Relaxed structures: Fm-3m NaI(100) on F-43m ScNiBi(100)

2 cells of NaI(100) on 2 of ScNiBi(100), with [010] along [001]; the film is strained by −2.9% and −2.9% in the plane and +1.5% along its normal. The learned potential PET-MAD placed the film on the substrate, for up to three pairs of terminations. DFT then relaxed up to 6 Å on each side of the interface, with the rest of the substrate held and the rest of the film rigid, and the same atoms of each slab alone.

The interface (16 Bi, 12 I, 12 Na, 16 Ni and 16 Sc atoms), relaxed in r2SCAN+rVV10:
72
Lattice="4.3807 4.3807 0 -4.3807 4.3807 0 0 0 56" pbc="T T F"
Ni 2.183 4.385 6.877
Bi -4.247 4.388 7.915
Bi -0.14 4.391 7.917
Sc 2.189 2.288 8.176
Sc 2.188 6.489 8.178
Ni -0.003 2.195 9.616
Ni -0.003 6.576 9.616
Sc 0 0.002 11.104
Sc -0.003 4.383 11.105
Bi -2.192 2.192 11.183
Bi 2.188 2.194 11.182
Ni -2.19 4.381 12.691
Ni 2.19 4.381 12.691
Bi 0 0 14.24
Sc -2.19 2.19 14.24
Sc 2.19 2.19 14.24
Bi 0 4.381 14.24
Ni 0 2.19 15.789
Ni 0 6.571 15.789
Sc 0 0 17.337
Bi -2.19 2.19 17.337
Bi 2.19 2.19 17.337
Sc 0 4.381 17.337
Ni -2.19 4.381 18.886
Ni 2.19 4.381 18.886
Bi 0 0 20.435
Sc -2.19 2.19 20.435
Sc 2.19 2.19 20.435
Bi 0 4.381 20.435
Ni 0 2.19 21.984
Ni 0 6.571 21.984
Sc 0 0 23.533
Bi -2.19 2.19 23.533
Bi 2.19 2.19 23.533
Sc 0 4.381 23.533
Ni -2.19 4.381 25.081
Ni 2.19 4.381 25.081
Sc -2.19 2.203 26.642
Bi 0.007 4.379 26.611
Bi 4.374 4.379 26.61
Sc -2.19 6.556 26.642
Ni 0.001 2.188 28.159
Ni 0 6.569 28.159
Sc -4.322 4.378 29.668
Sc -0.058 4.378 29.667
Bi 2.191 2.279 29.761
Bi 2.191 6.476 29.76
Ni -2.189 4.377 31.069
Na 2.19 2.36 32.935
I -4.241 4.373 32.889
I -0.14 4.373 32.89
Na 2.191 6.387 32.933
I 2.185 2.205 36.152
Na -4.346 4.361 36.165
Na -0.045 4.361 36.165
I 2.185 6.519 36.151
I -0.006 4.359 39.396
Na -2.197 6.55 39.396
Na 2.184 6.55 39.396
I -0.006 8.74 39.396
Na -0.006 4.359 42.634
I -2.197 6.55 42.634
I 2.184 6.55 42.634
Na -0.006 8.74 42.634
I -0.004 4.359 45.823
I -0.004 8.739 45.823
Na -2.191 6.551 45.899
Na 2.19 6.551 45.899
Na 0.002 4.361 48.944
Na 0.002 8.741 48.944
I -2.19 6.55 49.154
I 2.191 6.55 49.154

The strained slab of Fm-3m NaI(100) alone (12 I and 12 Na atoms), relaxed in r2SCAN+rVV10:
24
Lattice="4.3807 4.3807 0 -4.3807 4.3807 0 0 0 30.24" pbc="T T F"
I -0.013 4.347 6.99
I -0.008 8.728 6.988
Na -2.2 6.542 7.185
Na 2.18 6.533 7.184
Na -0.014 4.347 10.222
Na -0.015 8.727 10.219
I -2.205 6.537 10.307
I 2.176 6.539 10.307
I -0.015 4.349 13.495
Na -2.206 6.54 13.495
Na 2.175 6.54 13.495
I -0.015 8.73 13.495
Na -0.015 4.349 16.733
I -2.206 6.54 16.733
I 2.175 6.54 16.733
Na -0.015 8.73 16.733
I -0.013 4.348 19.922
I -0.013 8.729 19.922
Na -2.2 6.54 19.998
Na 2.181 6.54 19.998
Na -0.007 4.35 23.042
Na -0.007 8.731 23.042
I -2.199 6.54 23.253
I 2.182 6.54 23.253
